Relaxed structures: In0.6875Ga0.3125As/In0.6875Al0.125Ga0.1875As on In0.625Al0.375As(001)

Each layer is strained to the substrate's lattice, and an alloy is one quasirandom cell.

Bulk In0.6875Al0.125Ga0.1875As, strained in its (001) plane (2 Al, 16 As, 3 Ga and 11 In atoms), relaxed in r2SCAN+rVV10:
32
Lattice="8.3835 0 0 0 8.3835 0 0 0 11.9414" pbc="T T T"
In 4.227 4.224 0.75
In 8.338 4.232 0.74
In 8.345 8.348 0.741
Ga 4.228 8.345 0.75
As 2.202 8.366 2.148
As 2.099 4.196 2.239
As 6.179 8.283 2.265
As 6.272 4.293 2.359
In 2.167 2.068 3.759
In 6.235 2.074 3.757
In 2.154 6.306 3.758
Al 6.232 6.308 3.759
As 8.285 6.302 5.104
As -0.001 2.089 5.222
As 4.292 6.285 5.311
As 4.216 2.096 5.427
Al 4.223 4.226 6.731
In 8.345 4.234 6.719
Ga 4.227 8.348 6.723
In 8.349 8.347 6.713
As 2.2 4.202 8.121
As 2.192 8.371 8.096
As 6.174 4.292 8.236
As 6.192 8.292 8.209
In 2.155 2.078 9.676
In 6.239 2.084 9.679
In 2.14 6.303 9.675
Ga 6.228 6.31 9.674
As 8.278 6.292 11.051
As 8.379 2.098 11.167
As 4.284 6.381 11.194
As 4.208 1.996 11.31

A superlattice of the two layers (3 Al, 48 As, 10 Ga and 35 In atoms), relaxed in r2SCAN:
96
Lattice="8.3835 0 0 0 8.3835 0 0 0 35.8446" pbc="T T T"
In 4.202 4.209 0.708
In 8.373 4.213 0.666
Ga 4.209 8.37 0.743
In 8.377 8.373 0.789
As 6.17 0.017 2.224
As 2.086 4.211 2.22
As 6.299 4.176 2.235
As 2.221 8.366 2.206
In 2.139 2.105 3.764
In 6.249 2.105 3.809
In 2.142 6.281 3.796
In 6.251 6.28 3.752
As 0.013 2.089 5.292
As 8.367 6.297 5.259
As 4.182 2.207 5.414
As 4.22 6.186 5.381
Ga 4.212 4.216 6.848
In 8.364 4.211 6.831
In 4.211 8.372 6.825
In 8.359 8.367 6.827
As 6.183 4.19 8.344
As 2.201 4.291 8.259
As 2.094 8.288 8.327
As 6.284 0.004 8.41
In 2.127 2.109 9.722
Ga 6.245 2.101 9.732
Ga 2.133 6.281 9.713
Ga 6.255 6.283 9.722
As 0.005 6.247 11.009
As 8.281 2.135 11.092
As 4.192 6.364 11.122
As 4.284 2.011 11.206
In 4.208 4.208 12.636
Ga 4.215 8.36 12.591
In 8.371 8.362 12.555
In 8.363 4.213 12.662
As 2.19 0.009 14.002
As 6.202 8.354 14.033
As 2.11 4.177 14.179
As 6.27 4.205 14.214
In 2.133 6.34 15.635
In 2.135 2.035 15.682
In 6.253 2.031 15.651
In 6.254 6.339 15.692
As 8.368 2.064 17.179
As 0.016 6.316 17.162
As 4.214 1.975 17.284
As 4.177 6.394 17.263
In 4.203 4.196 18.692
In 8.362 4.201 18.695
Ga 4.206 8.363 18.719
In 8.369 8.371 18.758
As 2.215 0.013 20.15
As 2.103 4.168 20.211
As 6.167 8.283 20.217
As 6.269 4.291 20.279
In 6.232 2.079 21.694
In 2.159 6.299 21.7
Al 6.228 6.301 21.692
In 2.172 2.074 21.758
As 8.282 6.302 23.032
As 8.368 2.09 23.173
As 4.295 6.281 23.246
As 4.234 2.098 23.384
In 8.339 4.24 24.648
In 8.344 8.341 24.648
Al 4.225 4.229 24.663
Ga 4.23 8.343 24.658
As 2.199 4.203 26.035
As 2.191 8.37 26.022
As 6.189 8.288 26.142
As 6.171 4.294 26.156
In 2.16 2.086 27.59
In 6.237 2.091 27.593
In 2.145 6.295 27.591
Ga 6.226 6.301 27.589
As 8.277 6.275 28.946
As 8.38 2.118 29.068
As 4.289 6.372 29.105
As 4.21 2.008 29.226
In 8.34 8.347 30.535
In 4.23 4.23 30.619
In 8.33 4.239 30.6
Ga 4.233 8.343 30.582
As 2.183 8.347 31.931
As 2.092 4.211 32.094
As 6.2 8.281 32.072
As 6.275 4.297 32.237
In 2.137 2.033 33.532
In 6.258 2.045 33.59
In 2.129 6.337 33.594
Al 6.255 6.342 33.599
As 8.285 6.342 34.985
As 0.023 2.057 35.053
As 4.29 6.4 35.095
As 4.179 1.986 35.163
